Relaxed point defects in BiCuO2 (P21/m)

Each is one defect in a periodic cell, named by the atoms that it adds and removes. Nearby atoms may have rearranged, and its site needn't be the most stable one. Unless it was free, the lattice is the bulk crystal's, which may come from another functional.

O in place of one Bi atom (Bi15Cu16O33, charge -3), loosely relaxed in r2SCAN+rVV10:
64
Lattice="-3.0198 7.1176 5.895 3.0198 7.1176 -5.895 -12.0387 0 0.1238" pbc="T T T"
Cu -6.288 6.237 -4.868
Bi -3.267 8.105 -4.334
O -4.637 6.315 -4.074
O 0.739 5.284 -3.998
O 1.555 6.5 -3.564
O -4.328 4.521 -1.837
O -4.285 8.087 -1.802
O -4.347 11.688 -1.827
Bi -5.766 2.764 -1.654
Bi 0.443 6.235 -1.552
Bi -5.675 6.321 -1.599
Bi 0.37 9.784 -1.641
Bi -5.677 9.869 -1.588
O -10.304 11.478 -1.611
Bi 0.254 2.635 -1.487
O -10.289 4.427 -1.521
O -10.335 8.096 -1.373
Cu -2.718 11.601 -0.971
Cu -2.732 4.456 -0.931
Cu -2.687 8.029 -0.901
Cu -8.652 4.487 -0.81
Cu -8.648 8.105 -0.814
Cu -8.689 11.528 -0.832
O -7.008 1.025 -0.501
O -6.913 11.606 -0.455
O -0.98 11.578 -0.455
O -1.008 4.376 -0.392
O -6.876 4.555 -0.44
O -0.952 7.97 -0.393
O -6.869 8.088 -0.443
O -5.198 13.546 0.347
O -5.078 2.707 0.396
O -4.981 6.302 0.481
O -4.982 9.877 0.486
O -11.046 13.202 0.595
O -11.083 2.675 0.663
O -11.008 6.186 0.687
O -11.081 9.849 0.691
Cu -3.342 2.726 0.944
Cu -3.554 13.096 0.87
Cu -9.233 6.254 1.041
Cu -3.22 6.253 0.98
Cu -3.22 9.791 0.987
Cu -9.323 2.735 1.06
Cu -9.298 9.849 1.059
Bi -6.218 4.519 1.625
Bi -6.215 8.095 1.634
Bi -6.279 11.657 1.624
Bi -12.264 11.583 1.723
O -7.645 2.78 1.819
Bi -12.375 4.244 1.806
O -7.567 6.295 1.825
Bi -12.321 7.95 1.776
O -1.624 9.68 1.841
O -7.613 9.872 1.815
O -1.626 6.196 1.851
O -1.906 2.851 1.986
O -7.483 8.076 4.005
Bi -8.818 6.31 4.19
O -13.418 7.991 4.268
Bi -2.773 6.257 4.372
Cu -5.81 8.006 4.769
O -4.058 7.957 5.042
Cu -11.799 8.069 5.045

O in place of one Bi atom (Bi15Cu16O33, charge -5), loosely relaxed in r2SCAN+rVV10:
64
Lattice="-3.0198 7.1176 5.895 3.0198 7.1176 -5.895 -12.0387 0 0.1238" pbc="T T T"
Cu -0.38 6.208 -4.958
Cu -6.396 6.375 -4.769
Bi -3.347 7.996 -4.256
O 1.11 6.006 -3.995
O -4.702 6.195 -3.964
O -6.72 7.983 -3.034
O -4.352 4.297 -1.818
Bi -5.844 9.615 -1.756
O -4.361 11.697 -1.826
O -10.325 4.519 -1.659
Bi 0.366 6.245 -1.706
Bi -5.835 6.374 -1.742
O -10.374 8.028 -1.679
O -4.328 8 -1.716
Bi 0.357 9.808 -1.702
O -10.337 11.535 -1.66
Bi -5.818 2.698 -1.587
Bi 0.212 2.654 -1.573
Cu -2.766 4.389 -0.939
Cu -8.721 8.014 -0.937
Cu -2.73 8.011 -0.86
Cu -2.782 11.623 -0.933
Cu -8.765 4.406 -0.758
Cu -8.779 11.616 -0.755
O -1.013 4.444 -0.481
O -0.972 8.027 -0.47
O -1.027 11.589 -0.476
O -7.109 0.88 -0.382
O -7.003 4.366 -0.352
O -6.965 7.999 -0.392
O -7.012 11.627 -0.357
O -5.151 2.59 0.479
O -11.125 2.748 0.547
O -11.138 13.295 0.542
O -5.157 13.402 0.475
O -5.063 6.247 0.581
O -11.066 6.259 0.558
O -5.064 9.748 0.576
O -11.078 9.791 0.56
Cu -3.396 2.71 0.94
Cu -3.291 6.23 0.999
Cu -9.301 6.272 0.994
Cu -9.317 9.75 0.999
Cu -3.294 9.783 1.005
Cu -9.405 2.519 1.113
Bi -6.221 7.999 1.636
Bi -12.368 4.316 1.718
Bi -6.317 4.471 1.674
Bi -12.324 8.022 1.679
Bi -6.324 11.52 1.664
Bi -12.377 11.733 1.716
O -7.677 6.231 1.832
O -1.631 6.242 1.76
O -7.685 9.763 1.826
O -1.638 9.797 1.775
O -7.722 2.677 1.931
O -1.91 2.936 1.902
O -7.554 8 4.124
O -13.459 8.012 4.175
Bi -8.84 6.181 4.304
Bi -2.82 6.27 4.318
Cu -5.861 8.017 4.826
O -4.08 8.024 4.939
Cu -11.878 7.992 5.048

O in place of one Bi atom (Bi15Cu16O33, charge -2, atomic moments summing to 1 μB), loosely relaxed in r2SCAN+rVV10:
64
Lattice="-3.0198 7.1176 5.895 3.0198 7.1176 -5.895 -12.0387 0 0.1238" pbc="T T T"
Cu -0.27 6.244 -4.904
Cu -6.18 6.16 -4.768
O 1.501 6.486 -4.552
Bi -3.311 8.041 -4.124
O -4.596 6.23 -3.87
O -10.284 4.733 -1.858
Bi 0.35 2.725 -1.698
O -4.383 4.424 -1.665
O -4.353 8.034 -1.655
Bi 0.424 9.787 -1.712
O -10.288 11.524 -1.67
O -10.327 8.016 -1.572
O -4.355 11.549 -1.624
Bi -5.738 2.658 -1.502
Bi 0.299 6.31 -1.548
Bi -5.748 6.248 -1.429
Bi -5.769 9.767 -1.405
Cu -2.735 4.489 -0.868
Cu -8.742 4.594 -0.899
Cu -2.699 11.508 -0.869
Cu -8.69 7.998 -0.818
Cu -2.725 8.004 -0.822
Cu -8.711 11.552 -0.758
O -0.961 4.536 -0.484
O -0.927 11.508 -0.499
O -0.963 7.971 -0.392
O -6.987 0.847 -0.305
O -7 4.455 -0.345
O -6.934 8.007 -0.339
O -6.95 11.564 -0.255
O -1.144 0.2 0.154
O -11.083 2.781 0.512
O -10.881 13.109 0.55
O -5.12 2.646 0.56
O -11.06 6.241 0.605
O -5.031 6.191 0.627
O -11.024 9.829 0.632
O -5.035 9.767 0.657
O -5.059 13.344 0.65
Cu -9.363 2.698 1.041
Cu -3.37 2.745 1.012
Cu -9.303 6.233 1.084
Cu -3.255 6.211 1.07
Cu -9.262 9.788 1.116
Cu -3.246 9.779 1.051
Bi -12.166 11.611 1.633
Bi -12.317 4.284 1.727
Bi -6.367 4.443 1.744
Bi -12.31 7.969 1.776
O -1.603 9.766 1.842
Bi -6.277 11.554 1.827
O -7.751 2.664 1.924
O -1.84 2.877 1.903
O -1.619 6.222 1.878
Bi -6.222 8.018 1.854
O -7.723 6.169 2
O -7.651 9.802 2.007
O -4.506 8.45 3.691
Bi -2.683 6.228 4.345
O -13.385 8.015 4.28
O -7.342 7.992 4.257
Bi -8.739 6.206 4.444
Cu -5.666 7.866 5.111
Cu -11.776 7.989 5.143

O in place of one Bi atom (Bi15Cu16O33, charge -4, atomic moments summing to 1 μB), loosely relaxed in r2SCAN+rVV10:
64
Lattice="-3.0198 7.1176 5.895 3.0198 7.1176 -5.895 -12.0387 0 0.1238" pbc="T T T"
Cu -0.386 6.181 -4.968
Cu -6.51 6.74 -4.6
Bi -3.309 7.988 -4.259
O 1.098 5.978 -3.996
O -4.741 6.252 -3.996
O -6.761 7.97 -3.13
O -4.362 4.34 -1.822
O -4.398 11.637 -1.824
O -10.316 4.509 -1.65
Bi 0.374 6.24 -1.694
O -10.358 8.021 -1.702
O -4.327 8.005 -1.698
Bi -5.787 9.678 -1.688
Bi 0.347 9.789 -1.707
O -10.368 11.531 -1.658
Bi -5.814 2.69 -1.602
Bi -5.785 6.325 -1.645
Bi 0.212 2.653 -1.534
Cu -8.701 7.993 -0.98
Cu -2.761 4.411 -0.95
Cu -2.713 8.013 -0.864
Cu -2.796 11.599 -0.947
Cu -8.753 4.407 -0.766
Cu -8.786 11.566 -0.823
O -1.015 4.439 -0.472
O -0.963 8.014 -0.473
O -1.041 11.6 -0.48
O -7.064 0.881 -0.403
O -6.993 4.373 -0.359
O -6.951 7.993 -0.419
O -7.035 11.613 -0.4
O -5.156 13.38 0.444
O -5.138 2.595 0.457
O -11.083 9.765 0.548
O -5.082 9.788 0.534
O -11.125 2.756 0.581
O -5.062 6.235 0.561
O -11.048 6.271 0.564
O -11.096 13.257 0.556
Cu -3.386 2.712 0.926
Cu -3.288 6.231 0.994
Cu -9.29 6.273 0.999
Cu -9.33 9.724 0.977
Cu -3.311 9.79 0.991
Cu -9.431 2.409 1.193
Bi -6.251 8.001 1.647
Bi -6.368 11.55 1.639
Bi -12.371 4.33 1.731
Bi -6.311 4.441 1.673
Bi -12.314 8.015 1.673
Bi -12.401 11.687 1.725
O -7.659 6.224 1.832
O -1.643 6.251 1.769
O -7.697 9.761 1.805
O -1.661 9.776 1.767
O -7.694 2.643 1.928
O -1.913 2.941 1.903
O -7.527 8.001 4.089
O -13.439 8.013 4.234
Bi -8.846 6.2 4.281
Bi -2.823 6.272 4.339
Cu -5.844 8.014 4.823
Cu -11.828 8.018 5.037
O -4.069 8.019 5.018

Cu in place of one O atom (Bi16Cu17O31, charge +1), loosely relaxed in r2SCAN+rVV10:
64
Lattice="-3.0198 7.1176 5.895 3.0198 7.1176 -5.895 -12.0387 0 0.1238" pbc="T T T"
Cu -6.263 6.177 -4.862
Cu -0.244 6.28 -4.924
Bi -3.201 7.999 -4.317
O -4.595 6.182 -4.073
Bi -9.309 8.032 -4.088
O 1.326 6.286 -3.997
O -4.241 4.369 -1.782
Bi -5.426 6.194 -1.768
O -4.256 8.044 -1.826
O -4.343 11.521 -1.773
Bi -5.654 9.81 -1.682
Bi -5.684 2.639 -1.627
O -10.409 4.403 -1.649
O -10.263 8.128 -1.561
Bi 0.308 9.806 -1.569
O -10.358 11.576 -1.621
Bi 0.23 2.678 -1.54
Bi 0.363 6.291 -1.53
Cu -8.785 4.216 -0.86
Cu -2.675 4.453 -0.873
Cu -2.665 8.013 -0.924
Cu -8.697 11.52 -0.866
Cu -2.747 11.53 -0.887
Cu -8.636 8.386 -0.59
O -6.971 0.875 -0.45
Cu -7.727 6.33 -0.486
O -6.913 11.549 -0.482
O -0.987 0.879 -0.393
O -7.009 4.426 -0.409
O -0.929 4.497 -0.413
O -0.926 8.018 -0.413
O -0.999 11.614 -0.41
O -5.058 6.27 0.434
O -5.118 9.659 0.43
O -5.039 2.647 0.461
O -5.014 13.361 0.457
O -11.09 2.684 0.653
O -11.115 6.249 0.697
O -11.14 9.853 0.658
O -11.066 13.347 0.657
Cu -3.28 2.647 0.964
Cu -3.319 6.305 1.001
Cu -3.36 9.686 0.969
Cu -9.318 2.653 1.079
Cu -9.397 10.007 1.106
Cu -9.411 6.055 1.21
Bi -6.525 8.016 1.422
Bi -6.217 11.535 1.587
Bi -6.236 4.39 1.663
Bi -12.372 4.47 1.797
Bi -12.395 8.041 1.814
O -1.759 9.788 1.836
Bi -12.402 11.579 1.785
O -7.657 2.655 1.866
O -1.688 2.671 1.852
O -7.73 5.992 1.899
O -1.709 6.256 1.865
O -7.758 9.979 1.871
O -7.359 8.013 4.053
Bi -8.734 6.226 4.296
O -13.418 8.046 4.269
Bi -2.743 6.247 4.366
Cu -5.746 8.018 4.931
Cu -11.77 8.047 5.051

Cu in place of one O atom (Bi16Cu17O31, charge +3), loosely relaxed in r2SCAN+rVV10:
64
Lattice="-3.0198 7.1176 5.895 3.0198 7.1176 -5.895 -12.0387 0 0.1238" pbc="T T T"
Cu -0.243 6.257 -4.954
Cu -6.26 6.195 -4.897
Bi -3.203 8.054 -4.259
O 1.362 6.222 -4.107
Bi -9.292 8.003 -4.128
O -4.616 6.233 -4.04
Bi -5.467 6.286 -1.851
O -4.328 4.491 -1.789
O -10.34 7.985 -1.786
O -4.239 8.071 -1.833
O -4.368 11.578 -1.774
O -10.377 4.451 -1.707
Bi -5.645 9.858 -1.658
O -10.346 11.596 -1.702
Bi 0.286 2.667 -1.579
Bi 0.295 6.227 -1.638
Bi 0.314 9.814 -1.635
Bi -5.768 2.718 -1.54
Cu -2.633 8.052 -0.958
Cu -8.777 4.399 -0.862
Cu -2.72 4.5 -0.925
Cu -2.738 11.509 -0.916
Cu -8.717 11.598 -0.888
O -0.968 4.463 -0.48
O -0.892 8.04 -0.48
O -0.97 11.518 -0.48
O -6.935 11.619 -0.46
O -6.958 0.939 -0.418
O -0.957 0.896 -0.438
O -7.011 4.458 -0.378
Cu -9.239 8.127 -0.318
Cu -7.536 6.488 -0.248
O -5.191 6.406 0.423
O -5.045 2.731 0.508
O -5.137 9.671 0.484
O -5.03 13.401 0.488
O -11.054 2.713 0.61
O -11.094 6.245 0.602
O -10.958 9.759 0.559
O -11.058 13.313 0.604
Cu -3.413 6.367 0.922
Cu -9.29 2.725 1.05
Cu -3.272 2.695 0.96
Cu -3.358 9.689 0.962
Cu -9.242 9.949 1.124
Cu -9.398 6.211 1.206
Bi -6.18 11.577 1.577
Bi -6.216 4.427 1.661
Bi -12.396 4.469 1.729
Bi -12.376 11.557 1.722
O -1.665 2.661 1.801
O -7.65 6.277 1.794
O -1.78 6.268 1.754
Bi -12.41 8.004 1.758
O -1.735 9.769 1.785
O -7.658 2.718 1.916
O -7.586 9.829 1.854
Bi -6.198 8.079 1.972
O -7.361 8.071 4.11
O -13.381 8.007 4.233
Bi -2.722 6.239 4.305
Bi -8.809 6.282 4.373
Cu -11.756 8.039 5.048
Cu -5.734 8.046 4.978

Cu in place of one O atom (Bi16Cu17O31, charge -1), loosely relaxed in r2SCAN+rVV10:
64
Lattice="-3.0198 7.1176 5.895 3.0198 7.1176 -5.895 -12.0387 0 0.1238" pbc="T T T"
Cu -6.302 6.186 -4.883
Cu -0.3 6.376 -4.821
Bi -3.38 7.991 -4.362
Bi -9.264 8.013 -4.186
O -4.663 6.107 -4.089
O 1.338 6.286 -4.002
Cu -1.016 8.067 -3.102
O -4.273 4.474 -1.783
O -4.274 7.992 -1.832
O -4.263 11.537 -1.781
Bi -5.68 2.681 -1.634
Bi 0.252 2.708 -1.572
O -10.304 4.347 -1.625
Bi -5.675 6.219 -1.634
Bi -5.667 9.784 -1.633
O -10.287 11.695 -1.634
Bi 0.538 6.325 -1.487
Bi 0.591 9.676 -1.482
Cu -2.592 7.998 -1.042
Cu -8.666 4.396 -0.855
Cu -2.677 4.469 -0.895
Cu -9.079 8.008 -0.858
Cu -2.663 11.535 -0.899
Cu -8.649 11.616 -0.859
O -6.992 0.897 -0.612
O -6.896 4.466 -0.457
O -7.159 8.003 -0.496
O -6.875 11.54 -0.47
O -0.989 0.903 -0.44
O -0.93 4.455 -0.389
O -0.927 11.557 -0.385
O -0.885 8.015 -0.332
O -5.042 2.646 0.441
O -5.024 6.277 0.435
O -5.01 9.719 0.431
O -5.034 13.365 0.441
O -11.078 2.625 0.626
O -11.099 13.388 0.628
O -11.041 6.212 0.843
Cu -3.267 6.284 0.936
Cu -3.257 9.71 0.937
O -11.057 9.812 0.885
Cu -9.302 2.697 1.016
Cu -3.32 2.566 1.07
Cu -9.256 6.192 1.105
Cu -9.267 9.835 1.127
Bi -6.31 8.001 1.52
Bi -6.208 4.428 1.62
Bi -6.211 11.565 1.613
O -7.668 2.765 1.825
Bi -12.349 4.463 1.816
O -7.598 6.164 1.846
O -7.593 9.841 1.827
Bi -12.353 11.553 1.819
O -1.67 2.638 1.885
O -1.706 6.203 1.873
Bi -12.352 8.007 1.883
O -1.701 9.802 1.883
O -7.345 8.011 4.058
O -13.48 8.005 4.242
Bi -8.678 6.212 4.253
Bi -2.766 6.188 4.318
Cu -5.756 8.023 4.95
Cu -11.801 8.009 4.972

Cu in place of one O atom (Bi16Cu17O31, charge -3), loosely relaxed in r2SCAN+rVV10:
64
Lattice="-3.0198 7.1176 5.895 3.0198 7.1176 -5.895 -12.0387 0 0.1238" pbc="T T T"
Cu -6.264 6.132 -4.877
Cu -0.341 6.446 -4.774
Bi -3.404 7.993 -4.294
Bi -9.234 7.974 -4.222
O -4.644 6.038 -4.037
O 1.345 6.286 -4.049
Cu -1.093 8.196 -3.029
O -4.304 7.992 -1.815
O -10.319 4.327 -1.662
O -4.301 4.487 -1.738
Bi 0.272 6.234 -1.728
O -4.291 11.57 -1.747
O -10.209 11.75 -1.675
Bi -5.709 2.687 -1.597
Bi 0.258 2.676 -1.624
Bi -5.711 6.229 -1.604
Bi -5.691 9.808 -1.599
Bi -11.165 9.493 -1.473
Cu -2.618 7.974 -1.032
Cu -8.697 4.412 -0.86
Cu -2.704 4.439 -0.86
Cu -8.849 8.395 -0.922
Cu -2.7 11.599 -0.856
Cu -8.614 11.586 -0.834
O -7.003 0.903 -0.666
O -0.985 0.874 -0.473
O -7.034 8.004 -0.464
O -0.956 4.408 -0.372
O -6.931 4.496 -0.43
O -6.848 11.518 -0.408
O -0.962 11.621 -0.386
O -0.94 7.91 -0.321
O -5.063 2.662 0.483
O -5.031 6.284 0.46
O -4.997 9.72 0.47
O -5.082 13.411 0.47
O -11.068 2.592 0.576
O -11.051 13.361 0.599
O -11.06 6.204 0.719
Cu -3.269 6.253 0.943
O -11.07 9.775 0.918
Cu -9.315 2.73 1.005
Cu -3.246 9.693 0.954
Cu -3.311 2.558 1.062
Cu -9.296 6.219 1.07
Cu -9.276 9.861 1.19
Bi -6.274 8.011 1.584
Bi -6.24 4.461 1.655
Bi -6.156 11.574 1.679
Bi -12.282 4.464 1.774
O -7.637 6.217 1.836
Bi -12.297 7.946 1.815
Bi -12.334 11.511 1.763
O -1.633 2.598 1.863
O -7.719 2.871 1.866
O -1.703 6.153 1.866
O -7.575 9.837 1.858
O -1.674 9.762 1.865
O -7.37 8.015 4.092
O -13.494 7.975 4.23
Bi -2.756 6.126 4.283
Bi -8.739 6.233 4.287
Cu -11.812 7.995 4.941
Cu -5.766 8.003 4.97

Cu in place of one O atom (Bi16Cu17O31, charge -2, atomic moments summing to 0.7 μB), loosely relaxed in r2SCAN+rVV10:
64
Lattice="-3.0198 7.1176 5.895 3.0198 7.1176 -5.895 -12.0387 0 0.1238" pbc="T T T"
Cu -6.279 6.147 -4.882
Cu -0.311 6.412 -4.796
Bi -3.387 7.994 -4.325
Bi -9.241 7.989 -4.199
O -4.657 6.098 -4.053
O 1.349 6.298 -4.01
Cu -1.063 8.119 -3.049
O -4.292 4.486 -1.76
O -4.291 7.997 -1.807
O -4.285 11.565 -1.771
O -10.312 4.312 -1.652
O -10.254 11.696 -1.679
Bi -5.694 2.695 -1.607
Bi 0.265 2.663 -1.614
Bi -5.689 6.236 -1.602
Bi 0.383 6.217 -1.582
Bi 0.761 9.579 -1.552
Bi -5.682 9.8 -1.603
Cu -2.603 7.98 -1.029
Cu -8.682 4.395 -0.856
Cu -2.683 4.469 -0.895
Cu -8.971 8.256 -0.902
Cu -8.644 11.578 -0.853
Cu -2.7 11.589 -0.863
O -7.007 0.91 -0.61
O -0.978 0.869 -0.468
O -7.093 8.014 -0.481
O -6.918 4.488 -0.431
O -0.924 4.467 -0.416
O -6.873 11.537 -0.44
O -0.964 11.617 -0.369
O -0.891 7.937 -0.344
O -5.048 2.665 0.462
O -5.033 6.281 0.466
O -5.012 9.735 0.461
O -5.049 13.386 0.455
O -11.072 2.609 0.591
O -11.069 13.353 0.607
O -11.029 6.198 0.758
Cu -3.269 6.266 0.944
Cu -3.258 9.701 0.946
O -11.074 9.811 0.895
Cu -9.306 2.706 1.014
Cu -3.311 2.552 1.064
Cu -9.256 6.213 1.079
Cu -9.278 9.858 1.159
Bi -6.228 4.446 1.647
Bi -6.298 8.017 1.557
Bi -6.194 11.584 1.646
O -1.635 2.62 1.844
Bi -12.324 4.455 1.785
Bi -12.32 7.977 1.833
Bi -12.352 11.533 1.792
O -7.692 2.8 1.853
O -7.612 6.203 1.858
O -1.697 6.178 1.859
O -7.592 9.845 1.853
O -1.69 9.76 1.869
O -7.357 8.021 4.077
O -13.484 7.971 4.22
Bi -2.772 6.133 4.305
Bi -8.709 6.227 4.275
Cu -11.813 8.005 4.962
Cu -5.758 8.01 4.957

Cu in place of one Bi atom (Bi15Cu17O32, charge -2), loosely relaxed in r2SCAN+rVV10:
64
Lattice="-3.0198 7.1176 5.895 3.0198 7.1176 -5.895 -12.0387 0 0.1238" pbc="T T T"
Cu -0.309 6.18 -4.929
Cu -6.257 6.202 -4.842
Cu 1.5 8.002 -4.512
Bi -3.254 8.009 -4.196
O 1.277 6.149 -4.053
O -4.628 6.227 -3.998
O -4.346 8.008 -1.752
O -4.359 11.587 -1.755
O -4.364 4.438 -1.747
O -10.298 4.511 -1.692
O -10.288 11.508 -1.69
Bi 0.309 2.633 -1.551
Bi -5.753 2.678 -1.553
Bi 0.37 6.233 -1.644
O -10.326 8.009 -1.621
Bi 0.377 9.789 -1.639
Bi -5.72 6.231 -1.542
Bi -5.714 9.794 -1.541
Cu -2.734 4.436 -0.91
Cu -8.689 8.004 -0.862
Cu -2.72 8.007 -0.905
Cu -2.725 11.576 -0.923
Cu -8.711 4.485 -0.825
Cu -8.692 11.527 -0.838
O -0.929 0.887 -0.698
O -0.972 4.427 -0.473
O -0.959 8.013 -0.462
O -0.966 11.582 -0.474
O -6.954 0.894 -0.371
O -6.946 4.464 -0.375
O -6.929 8.012 -0.391
O -6.933 11.552 -0.376
O -5.099 2.679 0.516
O -5.034 6.232 0.531
O -5.029 9.792 0.53
O -5.091 13.34 0.515
O -11.022 2.776 0.583
O -11.052 6.209 0.587
O -11.048 9.81 0.589
O -11.014 13.243 0.584
Cu -3.341 2.712 0.977
Cu -9.29 6.243 1.038
Cu -3.262 6.239 0.984
Cu -9.287 9.794 1.037
Cu -3.258 9.801 0.982
Cu -9.286 2.699 1.056
Bi -12.306 4.345 1.723
Bi -6.281 4.451 1.691
Bi -12.328 8.01 1.724
Bi -6.28 8.012 1.691
Bi -6.273 11.566 1.691
Bi -12.302 11.666 1.721
O -1.745 2.739 1.838
O -1.633 6.231 1.787
O -1.632 9.788 1.792
O -7.656 2.668 1.899
O -7.659 6.236 1.882
O -7.656 9.788 1.882
O -7.417 8.012 4.144
O -13.33 8.009 4.225
Bi -8.769 6.229 4.341
Bi -2.705 6.264 4.345
Cu -5.73 8.004 4.877
Cu -11.736 8.012 5.083

Cu in place of one Bi atom (Bi15Cu17O32, charge -1, atomic moments summing to 1 μB), loosely relaxed in r2SCAN+rVV10:
64
Lattice="-3.0198 7.1176 5.895 3.0198 7.1176 -5.895 -12.0387 0 0.1238" pbc="T T T"
Cu -0.253 6.137 -4.928
Cu -6.253 6.201 -4.814
Bi -3.241 8.008 -4.221
Cu 1.786 8.004 -4.205
O 1.344 6.123 -4.058
O -4.606 6.242 -4.019
O -10.346 8.01 -1.979
O -4.346 4.453 -1.77
O -4.358 8.011 -1.771
O -4.349 11.57 -1.77
O -10.381 4.432 -1.689
O -10.376 11.592 -1.688
Bi -5.707 2.667 -1.558
Bi -5.725 6.23 -1.577
Bi 0.301 6.19 -1.649
Bi -5.726 9.791 -1.573
Bi 0.307 9.835 -1.645
Bi 0.283 2.625 -1.427
Cu -8.746 7.999 -1.069
Cu -2.719 4.484 -0.929
Cu -2.723 8.018 -0.942
Cu -2.728 11.524 -0.92
Cu -8.749 11.58 -0.856
Cu -8.758 4.434 -0.848
O -0.959 4.484 -0.454
O -0.954 8.017 -0.507
O -0.965 11.525 -0.452
O -6.932 0.896 -0.394
O -6.978 4.444 -0.417
O -7.013 8.006 -0.448
O -6.972 11.572 -0.419
O -0.985 0.891 -0.27
O -5.04 2.694 0.511
O -5.047 6.24 0.493
O -11.034 6.302 0.517
O -11.024 9.719 0.517
O -5.053 9.778 0.499
O -5.035 13.325 0.512
O -11.022 2.825 0.678
O -11.025 13.197 0.676
Cu -3.28 2.754 0.97
Cu -9.281 6.278 0.984
Cu -3.279 6.258 0.97
Cu -9.267 9.742 0.971
Cu -3.292 9.767 0.989
Cu -9.272 2.703 1.09
Bi -6.303 8.005 1.632
Bi -6.286 11.563 1.65
Bi -6.286 4.456 1.651
Bi -12.343 8.011 1.698
O -1.678 2.768 1.83
Bi -12.307 4.422 1.759
O -1.661 6.261 1.789
O -1.669 9.756 1.801
Bi -12.306 11.59 1.757
O -7.624 2.658 1.883
O -7.674 6.232 1.854
O -7.666 9.783 1.854
O -7.328 8.011 4.152
Bi -8.724 6.241 4.34
O -13.371 8.009 4.337
Bi -2.741 6.275 4.468
Cu -5.717 8.013 5.031
Cu -11.73 8.018 5.103

Bi in place of one O atom (Bi17Cu16O31, charge +1), relaxed in r2SCAN+rVV10:
64
Lattice="-3.0198 7.1176 5.895 3.0198 7.1176 -5.895 -12.0387 0 0.1238" pbc="T T T"
Cu -0.31 6.28 -4.937
Cu -6.345 6.214 -4.687
Bi -3.24 8.066 -4.37
Bi -9.408 7.993 -4.105
O -4.64 6.231 -3.992
O 1.241 6.244 -3.985
O -4.004 8.594 -1.904
O -4.147 4.067 -1.842
Bi -7.317 6.36 -1.779
O -4.39 11.586 -1.792
Bi -5.763 2.682 -1.67
Bi -5.676 9.88 -1.708
Bi 0.205 2.634 -1.551
O -10.445 4.363 -1.599
O -10.41 11.577 -1.599
Bi 0.306 6.249 -1.471
Bi -4.356 6.319 -1.483
O -10.287 8.045 -1.49
Bi 0.326 9.764 -1.538
Cu -2.59 4.105 -0.906
Cu -2.497 8.463 -0.914
Cu -2.792 11.511 -0.893
Cu -8.818 4.277 -0.783
Cu -8.764 11.66 -0.839
O -7.02 0.873 -0.492
O -6.979 11.659 -0.502
O -1.087 0.843 -0.398
O -7.002 4.489 -0.449
O -0.917 4.463 -0.352
Cu -8.702 8.043 -0.38
O -1.048 11.573 -0.405
O -0.864 7.982 -0.325
O -5.089 2.629 0.416
O -5.186 9.725 0.433
O -5.051 13.417 0.387
O -11.171 2.589 0.66
O -11.089 6.193 0.734
O -5.025 6.248 0.722
O -11.143 9.858 0.696
O -11.128 13.332 0.692
Cu -9.403 2.622 1.049
Cu -3.353 2.61 0.994
Cu -3.445 9.713 1.033
Cu -9.382 9.944 1.04
Cu -9.337 6.097 1.127
Cu -3.3 6.239 1.272
Bi -6.552 8.006 1.524
Bi -6.242 11.577 1.535
O -7.734 2.697 1.744
Bi -6.269 4.431 1.654
O -7.744 9.958 1.747
Bi -12.347 4.412 1.837
Bi -12.47 11.55 1.799
O -1.762 2.658 1.89
O -7.701 6.061 1.902
O -1.62 6.217 1.936
Bi -12.368 8.021 1.886
O -1.816 9.723 1.873
O -7.413 8.049 3.943
Bi -8.818 6.262 4.253
O -13.47 7.998 4.29
Bi -2.808 6.207 4.397
Cu -5.834 8.038 4.901
Cu -11.824 7.984 5.064

Bi in place of one O atom (Bi17Cu16O31, charge +3), loosely relaxed in r2SCAN+rVV10:
64
Lattice="-3.0198 7.1176 5.895 3.0198 7.1176 -5.895 -12.0387 0 0.1238" pbc="T T T"
Cu -6.244 6.14 -4.882
Cu -0.23 6.425 -4.772
Bi -9.08 7.921 -4.297
Bi -3.304 7.976 -4.242
O -4.632 6.163 -4.04
O 1.408 6.36 -3.937
O -4.292 4.448 -1.751
O -4.379 7.904 -1.792
O -4.366 11.641 -1.801
Bi 0.295 2.53 -1.708
O -10.39 4.342 -1.738
O -10.172 11.553 -1.728
Bi 0.28 6.044 -1.609
Bi -5.747 6.172 -1.571
Bi -5.696 9.78 -1.553
Bi -1.661 9.805 -1.645
Bi -5.627 2.65 -1.509
Bi -10.746 9.476 -1.503
Cu -8.756 4.369 -0.88
Cu -2.667 4.492 -0.943
Cu -2.871 7.624 -0.798
Cu -8.671 8.285 -0.753
Cu -8.577 11.57 -0.845
Cu -2.908 11.949 -0.731
O -0.869 0.758 -0.526
O -0.878 4.453 -0.545
O -6.983 0.89 -0.399
O -6.998 4.381 -0.418
O -6.888 7.977 -0.431
O -1.062 7.956 -0.429
O -6.838 11.574 -0.39
O -1.09 11.595 -0.377
O -11.037 2.587 0.474
O -5.021 6.158 0.519
O -10.991 6.304 0.49
O -4.958 9.772 0.484
O -11.031 13.244 0.547
O -4.971 13.397 0.536
O -4.972 2.653 0.569
O -11.035 9.823 0.737
Cu -9.243 6.334 0.946
Cu -3.22 9.749 0.927
Cu -9.278 2.613 0.985
Cu -3.282 6.045 1.04
Cu -3.215 2.619 1.057
Cu -9.265 9.832 1.196
Bi -6.337 4.446 1.637
Bi -12.206 4.409 1.682
Bi -6.23 7.988 1.651
Bi -6.219 11.56 1.687
O -1.526 2.615 1.814
O -1.61 6.099 1.793
O -7.656 6.27 1.814
Bi -12.297 7.954 1.766
O -1.621 9.726 1.798
Bi -12.301 11.527 1.797
O -7.697 2.645 1.887
O -7.578 9.786 1.863
O -13.378 7.901 4.136
O -7.285 7.978 4.142
Bi -2.675 6.114 4.231
Bi -8.738 6.267 4.344
Cu -5.67 7.891 4.97
Cu -11.755 7.957 5.011
